Relaxed structures from a DFT study of gaseous CH; name: methylidyne

They can include metastable forms and fragments. An ion may have rearranged or come apart. Learned potentials proposed many of the starting structures.

The neutral form of CH (1 C and 1 H atoms, doublet), relaxed in ωB97X-D3(BJ):
2
pbc="F F F"
C 0.052 -0.226 -0.512
H -0.052 0.226 0.512

The cation of CH (1 C and 1 H atoms, charge +1, singlet), relaxed in ωB97X-D3(BJ):
2
pbc="F F F"
C 0.051 -0.243 -0.512
H -0.051 0.243 0.512

The anion of CH (1 C and 1 H atoms, charge -1, triplet), relaxed in ωB97X-D3(BJ):
2
pbc="F F F"
C 0.058 -0.217 -0.523
H -0.058 0.217 0.523
